Relaxed point defects in Al2SSe (R3m)

Each is one defect in a periodic cell, named by the atoms that it adds and removes. Nearby atoms may have rearranged, and its site needn't be the most stable one. Unless it was free, the lattice is the bulk crystal's, which may come from another functional.

One interstitial H atom (Al24HS12Se12, charge +1), relaxed in r2SCAN+rVV10:
49
Lattice="10.9665 0 0 1.8278 7.3868 8.0824 5.4833 -5.2763 8.0824" pbc="T T T"
H 10.944 0.011 1.301
Al 3.678 -0.031 2.587
Al 7.286 -0.023 2.589
Al 10.957 0.005 2.977
Se 10.96 -2.186 3.79
Se 3.658 -2.114 3.803
Se 7.305 -2.11 3.799
Se 1.885 1.094 3.795
Se 5.478 1.051 3.771
Se 9.071 1.099 3.811
S 7.349 -4.2 7.086
S 10.971 -4.221 7.096
S 14.572 -4.192 7.074
S 9.138 -1.052 7.086
S 5.484 -1.042 7.07
S 12.794 -1.048 7.091
S 3.655 2.104 7.092
S 7.315 2.111 7.095
S 10.96 2.113 7.081
S 12.796 5.23 7.09
S 5.485 5.272 7.07
S 9.13 5.267 7.073
Al 7.305 -2.065 8.09
Al 10.966 -2.102 8.095
Al 14.631 -2.064 8.092
Al 5.489 1.062 8.092
Al 9.142 1.056 8.094
Al 12.786 1.064 8.094
Al 3.697 4.199 8.094
Al 7.307 4.216 8.09
Al 10.927 4.202 8.093
Al 5.516 7.358 8.092
Al 9.113 7.356 8.094
Al 7.305 -2.062 10.669
Al 10.963 -2.106 10.673
Al 14.627 -2.065 10.671
Al 5.478 1.049 10.679
Al 9.143 1.053 10.678
Al 12.789 1.064 10.675
Al 7.31 4.222 10.682
Al 10.92 4.196 10.671
Al 14.662 4.204 10.671
Se 9.137 -1.055 11.868
Se 16.449 -1.054 11.885
Se 12.788 -1.05 11.857
Se 7.308 2.106 11.861
Se 10.962 2.106 11.873
Se 14.621 2.109 11.865
Al 7.301 2.117 15.781

One interstitial H atom (Al48HS24Se24, charge -1), relaxed in r2SCAN+rVV10:
97
Lattice="-3.6555 10.5526 8.0824 10.9665 2.1105 -8.0824 -5.4833 11.6078 -8.0824" pbc="T T T"
Al 5.507 13.74 -13.565
Se 5.477 11.614 -12.388
Se 3.653 14.775 -12.385
S 7.3 6.341 -9.057
S 1.829 9.495 -9.057
S 5.485 9.503 -9.059
S -3.705 12.64 -9.051
S -0.014 12.666 -9.055
S 3.643 12.675 -9.057
S 1.82 15.844 -9.055
S 3.656 18.985 -9.061
S -0.002 19.055 -9.051
S 1.88 22.133 -9.121
S -1.836 15.837 -9.038
Al 9.139 5.285 -8.073
Al -0.005 8.446 -8.063
Al 3.659 8.439 -8.061
Al 7.311 8.442 -8.059
Al -1.88 11.631 -8.073
Al 1.811 11.612 -8.065
Al 5.473 11.616 -8.066
Al -3.664 14.728 -8.07
Al -0.008 14.781 -8.063
Al 3.647 14.792 -8.065
Al -1.789 17.975 -8.07
Al 1.783 17.978 -8.074
Al 7.284 2.128 -5.482
Al 1.819 5.284 -5.478
Al 5.484 5.268 -5.482
Al 9.133 5.275 -5.492
Al 3.652 8.446 -5.481
Al 7.305 8.448 -5.479
Al -3.667 8.452 -5.497
Al -0.001 8.45 -5.483
Al -1.843 11.618 -5.487
Al 1.824 11.616 -5.484
Al 5.478 11.613 -5.484
Al -3.664 14.757 -5.486
Al 0.001 14.776 -5.484
Al 3.649 14.777 -5.484
Al -1.815 17.958 -5.486
Al 1.813 17.951 -5.487
Al -0.006 21.078 -5.481
Se 5.468 3.177 -4.26
Se -0.012 6.342 -4.292
Se 3.654 6.335 -4.298
Se 7.31 6.337 -4.297
Se -1.836 9.499 -4.305
Se 1.826 9.507 -4.295
Se 5.477 9.505 -4.293
Se -3.644 12.669 -4.255
Se -0.005 12.663 -4.298
Se 3.654 12.667 -4.295
Se -5.489 15.828 -4.299
Se -1.834 15.834 -4.313
Se 1.828 15.836 -4.298
Se 5.477 15.831 -4.295
Se -3.653 19.007 -4.299
Se 0.003 18.986 -4.255
Se 3.652 19.005 -4.306
Se -1.828 22.166 -4.299
S 0.007 4.229 -0.977
S -1.826 7.388 -0.975
S 1.828 7.381 -0.977
S 3.6 10.531 -1.041
S -3.657 10.552 -0.977
S -0.012 10.561 -0.975
S -5.477 13.723 -0.975
S -1.819 13.721 -0.968
S 1.873 13.695 -0.964
S 5.477 13.782 -1.042
S -3.654 16.886 -0.981
S 0.004 16.879 -0.968
S -5.473 20.059 -0.978
Al 0.009 6.329 0.024
Al -1.825 9.501 0.024
Al 1.822 9.497 0.01
Al -3.648 12.665 0.021
Al 0.046 12.684 0.014
Al -5.486 15.836 0.02
Al -1.827 15.831 0.023
Al 1.834 15.782 0.015
Al -7.305 18.994 0.006
Al 5.479 9.718 0.072
Al 3.833 12.564 0.07
Al 7.124 12.563 0.069
H 5.49 11.606 0.692
Al 0.007 6.332 2.602
Al -1.834 9.502 2.604
Al 1.83 9.509 2.591
Al -3.66 12.667 2.602
Al 0.01 12.671 2.6
Al -5.488 15.832 2.6
Se -1.826 7.387 3.785
Se -3.664 10.557 3.789
Se -0.003 10.554 3.784
Se -1.83 13.721 3.784

One interstitial H atom (Al48HS24Se24, atomic moments summing to 0.3 μB), relaxed in r2SCAN+rVV10:
97
Lattice="-3.6555 10.5526 8.0824 10.9665 2.1105 -8.0824 -5.4833 11.6078 -8.0824" pbc="T T T"
Al 5.475 13.728 -16.142
Al 5.469 13.731 -13.574
Se 5.484 11.62 -12.393
Se 3.642 14.78 -12.369
S 7.303 6.338 -9.068
S 1.831 9.495 -9.078
S 5.476 9.502 -9.071
S -0.035 12.648 -9.053
S 3.639 12.659 -9.071
S 1.812 15.824 -9.065
S -0.004 19.002 -9.072
S 3.647 18.99 -9.08
S 1.831 22.168 -9.053
Al 5.477 5.278 -8.069
Al 9.129 5.278 -8.07
Al 0.021 8.43 -8.068
Al 3.653 8.442 -8.069
Al 7.304 8.449 -8.07
Al -1.911 11.566 -8.114
Al 1.809 11.602 -8.071
Al 5.472 11.612 -8.071
Al -0.022 14.768 -8.07
Al 3.642 14.77 -8.072
Al -1.83 17.948 -8.071
Al 1.822 17.941 -8.072
Al -0.005 21.11 -8.067
H -2.984 10.917 -6.773
Al 7.306 2.119 -5.486
Al 1.822 5.274 -5.488
Al 5.477 5.277 -5.487
Al 9.131 5.275 -5.486
Al -3.661 8.44 -5.49
Al 0.02 8.433 -5.492
Al 3.651 8.444 -5.487
Al 7.305 8.448 -5.487
Al 1.814 11.604 -5.494
Al 5.467 11.613 -5.488
Al -3.662 14.811 -5.492
Al -0.018 14.77 -5.495
Al 3.64 14.773 -5.492
Al -1.832 17.948 -5.489
Al 1.825 17.941 -5.49
Al -0.005 21.112 -5.488
Al -1.915 11.565 -5.44
Se 5.475 3.167 -4.298
Se -0.009 6.326 -4.305
Se 3.648 6.333 -4.302
Se 7.304 6.337 -4.303
Se -1.817 9.466 -4.298
Se 1.827 9.501 -4.296
Se 5.476 9.502 -4.301
Se -0.032 12.649 -4.327
Se -3.683 12.701 -4.299
Se 3.637 12.665 -4.301
Se -5.497 15.844 -4.301
Se -1.83 15.838 -4.297
Se 1.811 15.826 -4.308
Se 5.467 15.829 -4.305
Se -3.661 19.003 -4.303
Se -0.002 19 -4.304
Se 3.648 18.991 -4.293
Se -1.833 22.167 -4.299
S 1.808 1.092 -0.98
S -0.014 4.233 -0.99
S 3.652 4.234 -1
S -1.836 7.394 -0.991
S 1.823 7.395 -0.986
S -3.666 10.557 -0.992
S -0.007 10.557 -0.989
S 3.653 10.562 -0.986
S -5.493 13.718 -0.986
S -1.836 13.717 -0.993
S 1.817 13.721 -0.989
S 5.474 13.726 -0.996
S -3.657 16.875 -0.987
S -0.005 16.885 -0.988
S -5.468 20.025 -0.986
Al 1.824 3.206 0.015
Al -0.009 6.342 0.011
Al -1.838 9.504 0.011
Al 1.824 9.507 0.012
Al -3.664 12.665 0.012
Al -0.01 12.666 0.013
Al 3.651 12.675 0.012
Al -5.496 15.831 0.01
Al -1.83 15.824 0.013
Al -7.311 18.993 0.022
Al -0.01 6.346 2.594
Al -1.838 9.503 2.595
Al 1.822 9.506 2.595
Al -3.668 12.669 2.594
Al -0.008 12.667 2.596
Al -5.498 15.829 2.593
Se -1.837 7.394 3.786
Se -3.669 10.558 3.778
Se -0.009 10.557 3.783
Se -1.838 13.719 3.782
